Relaxed structures from a DFT study of Cu(CF3C(O)CC(CF3)O)(hfac) adsorbed on Al-terminated θ-CuAl2(001)

They can include metastable forms and reference structures, such as a clean host or a free molecule. Learned potentials proposed many of the starting structures, and made any amorphous part.

A slab (Al80C10Cu31F12HO4), relaxed in rev-vdW-DF2 with the first 60 atoms held:
138
Lattice="13.5152 0 0 0 13.5152 0 0 0 25" pbc="T T F"
Al 2.275 0.068 6
Al 5.474 0.428 6
Al 13.447 2.275 6
Al 3.131 2.635 6
Al 7.681 2.771 6
Al 10.88 3.131 6
Al 5.338 4.978 6
Al 8.537 5.338 6
Al 13.087 5.474 6
Al 2.771 5.834 6
Al 10.744 7.681 6
Al 0.428 8.041 6
Al 4.978 8.177 6
Al 8.177 8.537 6
Al 2.635 10.384 6
Al 5.834 10.744 6
Al 10.384 10.88 6
Al 0.068 11.24 6
Al 8.041 13.087 6
Al 11.24 13.447 6
Cu 0 0 7.218
Cu 9.461 1.352 7.218
Cu 5.406 2.703 7.218
Cu 1.352 4.055 7.218
Cu 10.812 5.406 7.218
Cu 6.758 6.758 7.218
Cu 2.703 8.109 7.218
Cu 12.164 9.461 7.218
Cu 8.109 10.812 7.218
Cu 4.055 12.164 7.218
Al 3.987 0.924 8.435
Al 7.186 1.284 8.435
Al 11.736 1.419 8.435
Al 1.419 1.779 8.435
Al 9.393 3.627 8.435
Al 12.591 3.987 8.435
Al 3.627 4.122 8.435
Al 6.826 4.482 8.435
Al 1.284 6.33 8.435
Al 4.482 6.69 8.435
Al 9.033 6.826 8.435
Al 12.232 7.186 8.435
Al 6.69 9.033 8.435
Al 9.889 9.393 8.435
Al 0.924 9.529 8.435
Al 4.122 9.889 8.435
Al 12.096 11.736 8.435
Al 1.779 12.096 8.435
Al 6.33 12.232 8.435
Al 9.529 12.591 8.435
Cu 0 0 9.653
Cu 9.461 1.352 9.653
Cu 5.406 2.703 9.653
Cu 1.352 4.055 9.653
Cu 10.812 5.406 9.653
Cu 6.758 6.758 9.653
Cu 2.703 8.109 9.653
Cu 12.164 9.461 9.653
Cu 8.109 10.812 9.653
Cu 4.055 12.164 9.653
Al 0.408 7.932 10.731
Al 2.28 0.111 10.782
Al 5.484 0.413 10.825
Al 13.428 2.305 10.81
Al 3.124 2.662 10.847
Al 7.685 2.787 10.831
Al 10.892 3.125 10.81
Al 5.298 4.996 10.785
Al 8.543 5.337 10.784
Al 13.077 5.449 10.82
Al 2.755 5.833 10.834
Al 5.025 8.235 10.762
Al 2.593 10.405 10.844
Al 5.834 10.761 10.811
Al 10.407 10.886 10.786
Al 11.238 13.431 10.781
Al 10.731 7.667 10.911
Al 8.242 8.533 10.889
Al 0.058 11.25 10.918
Al 8.031 13.079 10.853
Cu 2.812 8.09 12.007
Cu 13.492 0.039 12.071
Cu 9.443 1.329 12.146
Cu 5.405 2.704 12.14
Cu 10.818 5.417 12.143
Cu 6.787 6.792 12.097
Cu 12.169 9.428 12.079
Cu 1.354 4.138 12.204
Cu 8.16 10.815 12.159
Cu 3.995 12.162 12.162
Al 0.982 9.29 12.943
Al 9.826 12.547 13.038
Al 3.914 0.959 13.09
Al 7.129 1.158 13.084
Al 11.729 1.435 13.111
Al 1.416 1.798 13.097
Al 9.362 3.613 13.086
Al 12.571 3.92 13.117
Al 3.684 4.238 13.095
Al 6.842 4.478 13.055
Al 4.545 6.719 13.077
Al 12.371 7.065 13.142
Al 6.646 9.067 13.111
Al 4.173 9.865 13.092
Al 6.3 12.186 13.143
Al 1.753 12.272 13.201
Al 8.883 6.435 13.314
Al 10.018 9.655 13.297
Al 1.536 6.437 13.375
Al 12.378 11.729 13.489
Cu 12.396 9.454 14.528
O 0.523 11.736 14.52
O 9.681 8.773 14.773
O 12.147 7.332 14.928
C 1.12 9.398 14.94
O 1.873 7.122 15.028
C 9.159 7.5 15.097
F 7.01 8.621 15.239
C 0.393 10.566 15.382
C 1.767 8.33 15.559
C 11.405 6.62 15.811
F 13.005 4.865 15.92
C 10.066 6.649 15.917
C 7.899 7.731 15.912
F 7.19 6.605 16.128
H 9.604 5.985 16.649
F 3.827 7.894 16.618
C 12.249 5.731 16.69
C 2.587 8.427 16.841
C 0.17 11.055 16.792
F 12.558 11.825 16.86
F 8.104 8.326 17.096
F 2.776 9.705 17.231
F 1.179 11.843 17.252
F 13.127 6.439 17.427
F 11.518 4.964 17.525
F 0.012 10.024 17.648
F 2.05 7.749 17.878

A slab (Al80C10Cu31F12HO4), relaxed in rev-vdW-DF2 with the first 60 atoms held:
138
Lattice="13.5152 0 0 0 13.5152 0 0 0 25" pbc="T T F"
Al 2.275 0.068 6
Al 5.474 0.428 6
Al 13.447 2.275 6
Al 3.131 2.635 6
Al 7.681 2.771 6
Al 10.88 3.131 6
Al 5.338 4.978 6
Al 8.537 5.338 6
Al 13.087 5.474 6
Al 2.771 5.834 6
Al 10.744 7.681 6
Al 0.428 8.041 6
Al 4.978 8.177 6
Al 8.177 8.537 6
Al 2.635 10.384 6
Al 5.834 10.744 6
Al 10.384 10.88 6
Al 0.068 11.24 6
Al 8.041 13.087 6
Al 11.24 13.447 6
Cu 0 0 7.218
Cu 9.461 1.352 7.218
Cu 5.406 2.703 7.218
Cu 1.352 4.055 7.218
Cu 10.812 5.406 7.218
Cu 6.758 6.758 7.218
Cu 2.703 8.109 7.218
Cu 12.164 9.461 7.218
Cu 8.109 10.812 7.218
Cu 4.055 12.164 7.218
Al 3.987 0.924 8.435
Al 7.186 1.284 8.435
Al 11.736 1.419 8.435
Al 1.419 1.779 8.435
Al 9.393 3.627 8.435
Al 12.591 3.987 8.435
Al 3.627 4.122 8.435
Al 6.826 4.482 8.435
Al 1.284 6.33 8.435
Al 4.482 6.69 8.435
Al 9.033 6.826 8.435
Al 12.232 7.186 8.435
Al 6.69 9.033 8.435
Al 9.889 9.393 8.435
Al 0.924 9.529 8.435
Al 4.122 9.889 8.435
Al 12.096 11.736 8.435
Al 1.779 12.096 8.435
Al 6.33 12.232 8.435
Al 9.529 12.591 8.435
Cu 0 0 9.653
Cu 9.461 1.352 9.653
Cu 5.406 2.703 9.653
Cu 1.352 4.055 9.653
Cu 10.812 5.406 9.653
Cu 6.758 6.758 9.653
Cu 2.703 8.109 9.653
Cu 12.164 9.461 9.653
Cu 8.109 10.812 9.653
Cu 4.055 12.164 9.653
Al 5.481 0.432 10.806
Al 13.389 2.304 10.764
Al 3.12 2.556 10.753
Al 10.844 3.15 10.845
Al 5.316 4.985 10.843
Al 8.534 5.31 10.814
Al 13.091 5.488 10.801
Al 0.412 8.012 10.786
Al 4.985 8.237 10.763
Al 8.19 8.52 10.815
Al 2.607 10.416 10.799
Al 5.834 10.778 10.842
Al 10.391 10.868 10.835
Al 0.063 11.234 10.822
Al 8.018 13.099 10.803
Al 11.25 13.406 10.803
Al 2.293 0.068 10.858
Al 7.732 2.782 10.926
Al 2.772 5.849 10.861
Al 10.727 7.652 10.866
Cu 9.507 1.325 12.084
Cu 5.512 2.67 12.085
Cu 1.331 4.087 12.087
Cu 6.679 6.789 12.126
Cu 2.685 8.167 12.054
Cu 12.13 9.421 12.135
Cu 8.117 10.803 12.125
Cu 0.063 0.015 12.166
Cu 10.809 5.392 12.18
Cu 4.058 12.216 12.179
Al 3.654 4.056 12.884
Al 11.792 1.471 13.048
Al 1.491 1.837 13.048
Al 12.615 3.96 13.115
Al 6.839 4.566 13.107
Al 12.476 7.1 13.06
Al 6.643 9.067 13.105
Al 9.823 9.251 13.086
Al 0.875 9.467 13.124
Al 4.147 9.892 13.078
Al 12.08 11.728 13.107
Al 1.749 11.934 13.084
Al 6.415 12.343 13.083
Al 9.602 12.558 13.065
Al 8.967 6.761 13.156
Al 4.408 6.885 13.204
Al 9.549 3.528 13.341
Al 1.503 6.344 13.298
Al 4.41 0.842 13.378
Al 7.407 1.276 13.367
O 2.899 1.534 14.238
O 3.088 6.17 14.451
Cu 5.56 2.554 14.736
C 3.37 3.852 14.85
O 6.368 4.578 14.872
O 7.667 2.065 14.979
C 3.598 2.462 15.224
C 8.776 2.935 15.279
C 3.11 5.068 15.369
F 10.165 0.973 15.543
C 7.28 4.856 15.842
C 8.407 4.149 16.044
F 6.401 7.057 16.028
C 9.756 2.137 16.136
F 10.879 2.862 16.394
F 1.263 5.922 16.543
F 3.552 0.527 16.593
C 3.288 1.866 16.578
C 2.592 5.567 16.688
C 6.858 5.984 16.748
H 9.085 4.481 16.831
F 1.976 1.998 16.928
F 3.229 6.69 17.103
F 9.231 1.774 17.331
F 4.037 2.432 17.547
F 7.863 6.426 17.532
F 5.837 5.604 17.556
F 2.656 4.659 17.666

A slab (Al80C10Cu31F12HO4), relaxed in rev-vdW-DF2 with the first 60 atoms held:
138
Lattice="13.5152 0 0 0 13.5152 0 0 0 25" pbc="T T F"
Al 2.275 0.068 6
Al 5.474 0.428 6
Al 13.447 2.275 6
Al 3.131 2.635 6
Al 7.681 2.771 6
Al 10.88 3.131 6
Al 5.338 4.978 6
Al 8.537 5.338 6
Al 13.087 5.474 6
Al 2.771 5.834 6
Al 10.744 7.681 6
Al 0.428 8.041 6
Al 4.978 8.177 6
Al 8.177 8.537 6
Al 2.635 10.384 6
Al 5.834 10.744 6
Al 10.384 10.88 6
Al 0.068 11.24 6
Al 8.041 13.087 6
Al 11.24 13.447 6
Cu 0 0 7.218
Cu 9.461 1.352 7.218
Cu 5.406 2.703 7.218
Cu 1.352 4.055 7.218
Cu 10.812 5.406 7.218
Cu 6.758 6.758 7.218
Cu 2.703 8.109 7.218
Cu 12.164 9.461 7.218
Cu 8.109 10.812 7.218
Cu 4.055 12.164 7.218
Al 3.987 0.924 8.435
Al 7.186 1.284 8.435
Al 11.736 1.419 8.435
Al 1.419 1.779 8.435
Al 9.393 3.627 8.435
Al 12.591 3.987 8.435
Al 3.627 4.122 8.435
Al 6.826 4.482 8.435
Al 1.284 6.33 8.435
Al 4.482 6.69 8.435
Al 9.033 6.826 8.435
Al 12.232 7.186 8.435
Al 6.69 9.033 8.435
Al 9.889 9.393 8.435
Al 0.924 9.529 8.435
Al 4.122 9.889 8.435
Al 12.096 11.736 8.435
Al 1.779 12.096 8.435
Al 6.33 12.232 8.435
Al 9.529 12.591 8.435
Cu 0 0 9.653
Cu 9.461 1.352 9.653
Cu 5.406 2.703 9.653
Cu 1.352 4.055 9.653
Cu 10.812 5.406 9.653
Cu 6.758 6.758 9.653
Cu 2.703 8.109 9.653
Cu 12.164 9.461 9.653
Cu 8.109 10.812 9.653
Cu 4.055 12.164 9.653
Al 13.389 2.298 10.744
Al 5.489 0.426 10.794
Al 3.118 2.564 10.773
Al 10.849 3.136 10.823
Al 5.347 4.993 10.837
Al 8.53 5.298 10.798
Al 13.075 5.497 10.8
Al 2.805 5.846 10.843
Al 10.71 7.673 10.813
Al 0.4 8.026 10.793
Al 4.975 8.213 10.787
Al 8.181 8.524 10.822
Al 2.612 10.405 10.804
Al 10.381 10.88 10.824
Al 0.071 11.239 10.822
Al 8.024 13.1 10.798
Al 11.246 13.403 10.794
Al 2.294 0.079 10.865
Al 7.742 2.76 10.932
Al 5.823 10.769 10.859
Cu 9.5 1.311 12.082
Cu 5.516 2.675 12.059
Cu 1.334 4.09 12.083
Cu 10.79 5.369 12.143
Cu 6.712 6.774 12.129
Cu 2.685 8.12 12.099
Cu 12.13 9.462 12.115
Cu 8.098 10.804 12.132
Cu 0.06 0.009 12.161
Cu 4.067 12.228 12.191
Al 3.667 4.137 12.855
Al 11.784 1.436 13.048
Al 1.147 6.394 13.046
Al 1.411 1.865 13.066
Al 12.606 3.935 13.077
Al 6.951 4.535 13.077
Al 9.015 6.8 13.116
Al 12.189 7.195 13.112
Al 6.613 9.062 13.089
Al 9.841 9.291 13.081
Al 0.879 9.493 13.113
Al 4.119 9.894 13.09
Al 12.058 11.749 13.095
Al 1.76 11.947 13.086
Al 6.437 12.41 13.072
Al 9.574 12.56 13.077
Al 4.493 6.925 13.281
Al 4.325 0.872 13.361
Al 9.696 3.473 13.361
Al 7.42 1.333 13.501
O 2.806 1.571 14.26
Cu 5.408 2.732 14.521
C 3.477 3.895 14.834
O 3.845 6.236 14.797
O 6.588 4.497 14.859
O 7.959 1.987 15.069
C 3.502 2.496 15.207
C 9.026 2.885 15.307
C 3.393 5.135 15.422
F 10.562 1.024 15.521
C 7.493 4.792 15.834
F 6.8 7.066 15.931
C 10.082 2.16 16.138
C 8.631 4.11 16.05
F 1.576 6.379 16.235
F 11.161 2.953 16.379
F 3.812 0.629 16.62
C 3.32 1.904 16.581
C 2.578 5.521 16.641
C 7.084 5.96 16.694
H 9.302 4.478 16.827
F 2.014 1.803 16.953
F 1.975 4.469 17.218
F 9.613 1.746 17.337
F 5.962 5.684 17.397
F 3.975 2.623 17.515
F 3.278 6.179 17.587
F 8.045 6.323 17.57

A slab (Al80C10Cu31F12HO4), relaxed in rev-vdW-DF2 with the first 60 atoms held:
138
Lattice="13.5152 0 0 0 13.5152 0 0 0 25" pbc="T T F"
Al 2.275 0.068 6
Al 5.474 0.428 6
Al 13.447 2.275 6
Al 3.131 2.635 6
Al 7.681 2.771 6
Al 10.88 3.131 6
Al 5.338 4.978 6
Al 8.537 5.338 6
Al 13.087 5.474 6
Al 2.771 5.834 6
Al 10.744 7.681 6
Al 0.428 8.041 6
Al 4.978 8.177 6
Al 8.177 8.537 6
Al 2.635 10.384 6
Al 5.834 10.744 6
Al 10.384 10.88 6
Al 0.068 11.24 6
Al 8.041 13.087 6
Al 11.24 13.447 6
Cu 0 0 7.218
Cu 9.461 1.352 7.218
Cu 5.406 2.703 7.218
Cu 1.352 4.055 7.218
Cu 10.812 5.406 7.218
Cu 6.758 6.758 7.218
Cu 2.703 8.109 7.218
Cu 12.164 9.461 7.218
Cu 8.109 10.812 7.218
Cu 4.055 12.164 7.218
Al 3.987 0.924 8.435
Al 7.186 1.284 8.435
Al 11.736 1.419 8.435
Al 1.419 1.779 8.435
Al 9.393 3.627 8.435
Al 12.591 3.987 8.435
Al 3.627 4.122 8.435
Al 6.826 4.482 8.435
Al 1.284 6.33 8.435
Al 4.482 6.69 8.435
Al 9.033 6.826 8.435
Al 12.232 7.186 8.435
Al 6.69 9.033 8.435
Al 9.889 9.393 8.435
Al 0.924 9.529 8.435
Al 4.122 9.889 8.435
Al 12.096 11.736 8.435
Al 1.779 12.096 8.435
Al 6.33 12.232 8.435
Al 9.529 12.591 8.435
Cu 0 0 9.653
Cu 9.461 1.352 9.653
Cu 5.406 2.703 9.653
Cu 1.352 4.055 9.653
Cu 10.812 5.406 9.653
Cu 6.758 6.758 9.653
Cu 2.703 8.109 9.653
Cu 12.164 9.461 9.653
Cu 8.109 10.812 9.653
Cu 4.055 12.164 9.653
Al 0.107 11.225 10.735
Al 2.28 0.125 10.796
Al 5.512 0.42 10.816
Al 13.432 2.305 10.803
Al 7.683 2.768 10.82
Al 10.883 3.129 10.833
Al 5.315 4.996 10.773
Al 8.53 5.317 10.803
Al 13.082 5.489 10.798
Al 2.777 5.85 10.824
Al 0.407 8.005 10.791
Al 8.21 8.508 10.83
Al 2.629 10.373 10.799
Al 5.812 10.664 10.755
Al 8.061 13.068 10.847
Al 3.141 2.681 10.872
Al 10.756 7.668 10.895
Al 4.973 8.127 10.899
Al 10.398 10.916 10.85
Al 11.234 13.423 10.863
Cu 13.505 0.022 12.114
Cu 5.392 2.708 12.142
Cu 1.397 4.108 12.147
Cu 6.775 6.755 12.073
Cu 12.175 9.438 12.085
Cu 8.086 10.784 12.074
Cu 4.035 12.187 12.106
Cu 9.478 1.261 12.2
Cu 10.8 5.423 12.176
Cu 2.725 8.06 12.181
Al 9.266 3.6 13.046
Al 3.748 4.465 13.049
Al 9.845 9.306 12.999
Al 4.164 9.907 13.009
Al 3.907 0.951 13.085
Al 7.144 1.181 13.104
Al 11.796 1.582 13.066
Al 1.423 1.811 13.1
Al 12.643 4.066 13.15
Al 6.774 4.5 13.103
Al 1.042 6.41 13.051
Al 0.938 9.548 13.054
Al 12.346 11.651 13.131
Al 1.754 12.053 13.052
Al 6.297 12.182 13.093
Al 6.69 9.051 13.165
Al 8.914 6.555 13.316
Al 12.057 7.27 13.45
Al 9.387 12.487 13.36
Al 4.716 6.922 13.523
O 11.086 12.211 14.302
O 6.68 8.647 14.952
C 10.247 9.934 15.021
C 10.043 11.407 15.022
O 8.686 6.576 15.122
O 11.564 7.946 15.088
Cu 8.644 8.822 15.073
C 5.756 7.592 15.304
C 11.348 9.194 15.443
C 7.679 5.981 15.805
F 4.157 9.307 15.846
C 6.389 6.392 15.892
F 9.09 4.061 16.06
F 0.122 9.04 16.137
F 12.764 11.032 16.125
F 9.414 13.426 16.092
C 4.78 8.183 16.318
C 12.482 9.724 16.348
C 9.653 12.09 16.303
H 5.737 5.784 16.522
F 3.799 7.289 16.622
C 8.175 4.853 16.694
F 8.501 11.54 16.773
F 7.178 4.046 17.123
F 10.553 12.035 17.32
F 5.368 8.546 17.483
F 12.158 9.579 17.647
F 8.803 5.35 17.789
